Relaxed crystal structures

CaVO3 (Pnma), relaxed in r2SCAN+U+rVV10:
{"group": "Pnma", "cell": {"a": 5.29, "b": 7.645, "c": 5.282}, "sites": [["Ca", "4c", 0.0362, 0.25, 0.9958], ["V", "4b", 0, 0, 0.5], ["O", "4c", 0.4857, 0.25, 0.068], ["O", "8d", 0.2824, 0.0345, 0.7012]]}

CaVO3 (P4mm), relaxed in r2SCAN+U+rVV10:
{"group": "P4mm", "cell": {"a": 3.812, "c": 3.844}, "sites": [["Ca", "1a", 0, 0, 0], ["V", "1b", 0.5, 0.5, 0.5416], ["O", "1b", 0.5, 0.5, 0.0967], ["O", "2c", 0.5, 0, 0.6156]]}

BaVO3 (Pm-3m), relaxed in r2SCAN+U+rVV10:
{"group": "Pm-3m", "cell": {"a": 3.927}, "sites": [["Ba", "1a", 0, 0, 0], ["V", "1b", 0.5, 0.5, 0.5], ["O", "3c", 0, 0.5, 0.5]]}

Ba2VO4 (I4/mmm), relaxed in r2SCAN+U+rVV10:
{"group": "I4/mmm", "cell": {"a": 4.019, "c": 12.985}, "sites": [["Ba", "4e", 0, 0, 0.3589], ["V", "2a", 0, 0, 0], ["O", "4c", 0, 0.5, 0], ["O", "4e", 0, 0, 0.1449]]}

Ba3V2O7 (I4/mmm), relaxed in r2SCAN+U+rVV10:
{"group": "I4/mmm", "cell": {"a": 4.017, "c": 20.652}, "sites": [["Ba", "2b", 0, 0, 0.5], ["Ba", "4e", 0, 0, 0.3196], ["V", "4e", 0, 0, 0.0947], ["O", "2a", 0, 0, 0], ["O", "8g", 0, 0.5, 0.0939], ["O", "4e", 0, 0, 0.1838]]}

Ca2VO4 (Cmce), relaxed in r2SCAN+U+rVV10:
{"group": "Cmce", "cell": {"a": 12.376, "b": 5.175, "c": 5.141}, "sites": [["Ca", "8d", 0.347, 0, 0], ["V", "4a", 0, 0, 0], ["O", "8d", 0.1631, 0, 0], ["O", "8f", 0, 0.1898, 0.2975]]}
